Relaxed structures: P63/mcm Sc5Si3(10-10) on P-6m2 WC(10-11)

1 cell of Sc5Si3(10-10) on 4 of WC(10-11), with [0001] along [1-210]; the film is strained by −0.3% and −3.9% in the plane and +1.2% along its normal. The learned potential PET-MAD placed the film on the substrate, for up to three pairs of terminations. DFT then relaxed up to 6 Å on each side of the interface, with the rest of the substrate held and the rest of the film rigid, and the same atoms of each slab alone.

The interface (28 C, 20 Sc, 12 Si and 28 W atoms), relaxed in r2SCAN+rVV10:
88
Lattice="-5.8098 0 0 0 -7.5774 0 0 0 40.32" pbc="T T F"
C -2.908 -4.632 7.455
C -0.003 -4.632 7.455
C -4.36 -0.844 7.455
C -1.455 -0.844 7.455
W -4.355 -6.181 7.741
W -1.45 -6.181 7.741
W -5.808 -2.392 7.741
W -2.903 -2.392 7.741
C -2.905 -6.72 9.297
C -0.001 -6.72 9.297
C -4.358 -2.931 9.297
C -1.453 -2.931 9.297
W -2.906 -4.554 9.59
W -0.001 -4.554 9.59
W -4.358 -0.765 9.59
W -1.453 -0.765 9.59
C -4.359 -5.065 11.193
C -1.454 -5.065 11.193
C -2.906 -1.276 11.193
C -0.001 -1.276 11.193
W -2.905 -6.676 11.497
W 0 -6.676 11.497
W -4.357 -2.887 11.497
W -1.452 -2.887 11.497
C -4.357 -7.184 13.076
C -1.453 -7.184 13.076
C -2.905 -3.395 13.076
C 0 -3.395 13.076
W -4.357 -5.011 13.389
W -1.453 -5.011 13.389
W -2.905 -1.223 13.389
W 0 -1.223 13.389
C -2.903 -5.517 14.965
C -0.002 -5.517 14.965
C -4.357 -1.726 14.954
C -1.452 -1.73 14.968
W -4.357 -7.13 15.266
W -1.452 -7.132 15.265
W -2.9 -3.342 15.264
W -0.004 -3.342 15.264
C -4.357 -3.849 16.782
C -2.892 -0.059 16.83
C -0.013 -0.059 16.83
C -1.452 -3.854 16.867
W -4.357 -1.669 17.139
W -2.889 -5.471 17.172
W -0.015 -5.471 17.172
W -1.452 -1.688 17.182
C -4.357 -5.905 18.709
C -1.452 -6.021 18.794
C -2.884 -2.158 18.774
C -0.02 -2.158 18.774
W -4.356 -3.714 18.868
W -5.732 -0.035 18.986
W -2.981 -0.034 18.986
W -1.452 -3.86 19.105
Sc -4.353 -5.053 20.992
Sc -1.45 -6.718 21.086
Sc -2.895 -2.174 21.169
Sc -0.005 -2.179 21.17
Si -4.358 -7.512 21.502
Si -1.453 -4.321 21.86
Si -4.35 -3.578 23.296
Si -1.447 -0.648 23.319
Sc -2.895 -5.871 23.735
Sc -0.002 -5.867 23.734
Sc -4.355 -1.148 24.231
Sc -1.45 -3.03 24.34
Si -4.354 -6.672 25.998
Si -1.449 -5.125 25.998
Sc -4.354 -3.902 25.998
Sc -1.449 -0.317 25.997
Sc -1.449 -3.035 27.668
Sc -4.354 -1.184 27.669
Sc -5.806 -5.895 28.286
Sc -2.899 -5.9 28.284
Si -4.348 -3.6 28.697
Si -1.448 -0.619 28.692
Si -4.354 -7.383 30.205
Si -1.45 -4.413 30.212
Sc -5.806 -2.11 30.585
Sc -2.9 -2.106 30.594
Sc -1.448 -6.839 31.159
Sc -4.352 -4.958 31.159
Si -4.364 -3.035 32.84
Si -1.442 -1.186 32.837
Sc -1.456 -3.833 32.909
Sc -4.351 -0.382 32.903

The strained slab of P63/mcm Sc5Si3(10-10) alone (20 Sc and 12 Si atoms), relaxed in r2SCAN+rVV10:
32
Lattice="-5.8098 0 0 0 -7.5774 0 0 0 25.6" pbc="T T F"
Sc -1.447 -7.029 6.785
Sc -4.353 -4.967 6.785
Sc -5.804 -2.209 7.348
Sc -2.899 -2.209 7.347
Si -4.351 -7.446 7.567
Si -1.446 -4.549 7.567
Si -4.351 -3.686 9.207
Si -1.448 -0.732 9.206
Sc -5.804 -5.998 9.557
Sc -2.899 -5.997 9.558
Sc -1.447 -3.159 10.202
Sc -4.351 -1.259 10.201
Si -4.351 -6.771 11.884
Si -1.447 -5.225 11.883
Sc -4.352 -4.001 11.884
Sc -1.447 -0.416 11.883
Sc -1.447 -3.135 13.554
Sc -4.351 -1.283 13.554
Sc -5.803 -5.995 14.172
Sc -2.897 -5.999 14.17
Si -4.345 -3.699 14.582
Si -1.445 -0.718 14.578
Si -4.351 -7.482 16.091
Si -1.447 -4.512 16.098
Sc -5.804 -2.209 16.471
Sc -2.898 -2.205 16.48
Sc -1.446 -6.938 17.044
Sc -4.349 -5.057 17.045
Si -4.362 -3.135 18.726
Si -1.44 -1.285 18.723
Sc -1.454 -3.933 18.795
Sc -4.349 -0.481 18.788

The interface (28 C, 20 Sc, 12 Si and 28 W atoms), relaxed in r2SCAN+rVV10:
88
Lattice="-5.8098 0 0 0 -7.5774 0 0 0 40.32" pbc="T T F"
C -2.908 -4.632 7.334
C -0.003 -4.632 7.334
C -4.36 -0.844 7.334
C -1.455 -0.844 7.334
W -4.355 -6.181 7.62
W -1.45 -6.181 7.62
W -5.808 -2.392 7.62
W -2.903 -2.392 7.62
C -2.905 -6.72 9.176
C -0.001 -6.72 9.176
C -4.358 -2.931 9.176
C -1.453 -2.931 9.176
W -2.906 -4.554 9.469
W -0.001 -4.554 9.469
W -4.358 -0.765 9.469
W -1.453 -0.765 9.469
C -4.359 -5.065 11.072
C -1.454 -5.065 11.072
C -2.906 -1.276 11.072
C -0.001 -1.276 11.072
W -2.905 -6.676 11.376
W 0 -6.676 11.376
W -4.357 -2.887 11.376
W -1.452 -2.887 11.376
C -4.357 -7.184 12.955
C -1.453 -7.184 12.955
C -2.905 -3.395 12.955
C 0 -3.395 12.955
W -4.357 -5.011 13.268
W -1.453 -5.011 13.268
W -2.905 -1.223 13.268
W 0 -1.223 13.268
C -2.905 -5.52 14.841
C 0 -5.52 14.841
C -4.357 -1.722 14.843
C -1.452 -1.719 14.842
W -5.809 -3.343 15.133
W -2.906 -3.343 15.133
W -4.357 -7.133 15.156
W -1.452 -7.13 15.15
C -4.357 -3.838 16.68
C -1.452 -3.845 16.663
C -5.807 -0.055 16.751
C -2.908 -0.055 16.751
W -5.805 -5.475 17.042
W -2.909 -5.475 17.042
W -1.452 -1.665 17.04
W -4.357 -1.67 17.055
C -1.452 -5.943 18.583
C -5.809 -2.176 18.627
C -2.906 -2.176 18.627
C -4.357 -5.961 18.688
W -4.357 -3.808 18.805
W -1.452 -3.752 18.774
W -2.872 -0.018 18.942
W -0.033 -0.018 18.942
Si -1.452 -5.45 20.544
Si -4.356 -0.618 20.96
Sc -4.357 -5.63 21.143
Sc -2.893 -2.845 21.094
Sc -0.011 -2.844 21.092
Sc -1.453 -0.068 21.855
Sc -1.451 -4.977 23.396
Si -4.358 -3.84 23.351
Si -1.451 -2.236 23.44
Sc -4.357 -1.056 23.494
Sc -4.357 -5.897 25.03
Sc -1.452 -0.181 25.127
Sc -2.915 -3.051 25.694
Sc -5.798 -3.049 25.695
Si -1.45 -5.326 26.135
Si -4.355 -0.736 26.135
Si -4.357 -4.525 27.58
Si -1.453 -1.536 27.58
Sc -5.808 -6.821 28.017
Sc -2.904 -6.818 28.015
Sc -1.453 -3.948 28.615
Sc -4.354 -2.114 28.615
Si -1.454 -5.989 30.289
Sc -4.358 -4.826 30.294
Sc -1.45 -1.236 30.292
Si -4.358 -0.077 30.29
Sc -1.457 -3.935 32.098
Sc -4.364 -2.131 32.103
Sc -2.903 -6.823 32.507
Sc 0.001 -6.815 32.503
Si -4.349 -4.632 32.993
Si -1.443 -1.433 32.991

The strained slab of P63/mcm Sc5Si3(10-10) alone (20 Sc and 12 Si atoms), relaxed in r2SCAN+rVV10:
32
Lattice="-5.8098 0 0 0 -7.5774 0 0 0 25.6" pbc="T T F"
Si -1.444 -5.313 6.669
Si -4.348 -0.934 6.668
Sc -5.807 -3.121 7.144
Sc -2.901 -3.127 7.148
Sc -4.359 -5.994 7.552
Sc -1.454 -0.254 7.553
Sc -1.448 -5.136 9.35
Sc -4.356 -1.112 9.35
Si -4.357 -3.939 9.36
Si -1.449 -2.309 9.36
Sc -4.354 -5.981 11.025
Sc -1.45 -0.267 11.025
Sc -5.807 -3.123 11.62
Sc -2.902 -3.125 11.617
Si -1.449 -5.419 12.079
Si -4.354 -0.829 12.078
Si -4.356 -4.618 13.523
Si -1.451 -1.63 13.523
Sc -5.807 -6.914 13.961
Sc -2.902 -6.911 13.958
Sc -1.451 -4.041 14.559
Sc -4.353 -2.207 14.558
Si -1.452 -6.082 16.232
Sc -4.356 -4.919 16.237
Sc -1.448 -1.329 16.236
Si -4.356 -0.17 16.233
Sc -1.455 -4.029 18.042
Sc -4.362 -2.224 18.047
Sc -5.808 -6.909 18.446
Sc -2.901 -6.917 18.45
Si -4.347 -4.725 18.936
Si -1.441 -1.526 18.934

The interface (28 C, 20 Sc, 12 Si and 28 W atoms), relaxed in r2SCAN+rVV10:
88
Lattice="-5.8098 0 0 0 -7.5774 0 0 0 38.4" pbc="T T F"
C -2.908 -4.632 6.507
C -0.003 -4.632 6.507
C -4.36 -0.844 6.507
C -1.455 -0.844 6.507
W -4.355 -6.181 6.793
W -1.45 -6.181 6.793
W -5.808 -2.392 6.793
W -2.903 -2.392 6.793
C -2.905 -6.72 8.349
C -0.001 -6.72 8.349
C -4.358 -2.931 8.349
C -1.453 -2.931 8.349
W -2.906 -4.554 8.642
W -0.001 -4.554 8.642
W -4.358 -0.765 8.642
W -1.453 -0.765 8.642
C -4.359 -5.065 10.245
C -1.454 -5.065 10.245
C -2.906 -1.276 10.245
C -0.001 -1.276 10.245
W -2.905 -6.676 10.549
W 0 -6.676 10.549
W -4.357 -2.887 10.549
W -1.452 -2.887 10.549
C -4.357 -7.184 12.128
C -1.453 -7.184 12.128
C -2.905 -3.395 12.128
C 0 -3.395 12.128
W -4.357 -5.011 12.441
W -1.453 -5.011 12.441
W -2.905 -1.223 12.441
W 0 -1.223 12.441
C -2.905 -5.52 14.018
C 0 -5.52 14.017
C -4.357 -1.729 14.015
C -1.452 -1.729 14.015
W -4.357 -7.13 14.317
W -1.453 -7.13 14.317
W -2.905 -3.34 14.315
W 0 -3.342 14.313
C -4.363 -3.849 15.882
C -1.447 -3.849 15.882
C -2.905 -0.067 15.905
C 0 -0.052 15.901
W -2.905 -5.473 16.217
W 0 -5.459 16.214
W -4.363 -1.675 16.212
W -1.446 -1.674 16.212
C -2.905 -2.215 17.741
C -4.298 -5.98 17.8
C -1.511 -5.979 17.8
C 0 -2.115 17.796
W 0.001 -7.503 18.011
W -4.362 -3.802 18.025
W -1.446 -3.802 18.025
W -2.905 -0.063 18.059
Si -2.904 -2.514 19.72
Sc -2.904 -5.564 19.824
Sc -5.809 -1.872 20.022
Si -5.806 -4.578 20.057
Sc -5.803 -6.562 21.693
Sc -2.897 -0.755 21.658
Sc -1.449 -3.661 22.209
Sc -4.353 -3.639 22.209
Si -2.912 -5.944 22.633
Si -0.01 -1.366 22.689
Si -5.796 -5.128 24.118
Si -2.889 -2.151 24.097
Sc -4.348 -7.432 24.556
Sc -1.454 -7.412 24.558
Sc -2.904 -4.567 25.162
Sc -5.809 -2.716 25.162
Si -2.904 -6.658 26.832
Sc -5.809 -5.434 26.832
Sc -2.904 -1.849 26.832
Si -5.809 -0.626 26.832
Sc -2.906 -4.586 28.491
Sc 0 -2.696 28.491
Sc -4.354 -7.433 29.124
Sc -1.45 -7.426 29.122
Si -5.804 -5.129 29.514
Si -2.899 -2.154 29.511
Si -2.903 -5.966 31.135
Si -0.001 -1.317 31.13
Sc -4.355 -3.638 31.333
Sc -1.448 -3.647 31.33
Sc -5.805 -6.391 31.91
Sc -2.898 -0.892 31.907

The strained slab of P63/mcm Sc5Si3(10-10) alone (20 Sc and 12 Si atoms), relaxed in r2SCAN+rVV10:
32
Lattice="-5.8098 0 0 0 -7.5774 0 0 0 25.6" pbc="T T F"
Sc -2.909 -5.312 6.777
Sc -5.806 -1.926 6.776
Si -0.001 -4.553 6.884
Si -2.903 -2.685 6.884
Sc -5.809 -6.454 8.585
Sc -2.905 -0.783 8.585
Sc -4.357 -3.618 9.13
Sc -1.452 -3.621 9.131
Si -2.907 -5.933 9.471
Si 0 -1.306 9.47
Si -5.809 -5.103 11.018
Si -2.903 -2.136 11.017
Sc -4.357 -7.409 11.431
Sc -1.452 -7.407 11.431
Sc -2.905 -4.545 12.047
Sc 0 -2.694 12.046
Si -2.906 -6.635 13.716
Sc -0.001 -5.412 13.717
Sc -2.905 -1.827 13.716
Si 0 -0.604 13.717
Sc -2.908 -4.564 15.376
Sc -0.002 -2.674 15.375
Sc -4.355 -7.411 16.008
Sc -1.452 -7.404 16.006
Si -5.805 -5.107 16.398
Si -2.9 -2.131 16.395
Si -2.905 -5.943 18.019
Si -0.003 -1.295 18.014
Sc -4.356 -3.616 18.218
Sc -1.45 -3.624 18.215
Sc -5.807 -6.368 18.794
Sc -2.899 -0.87 18.792
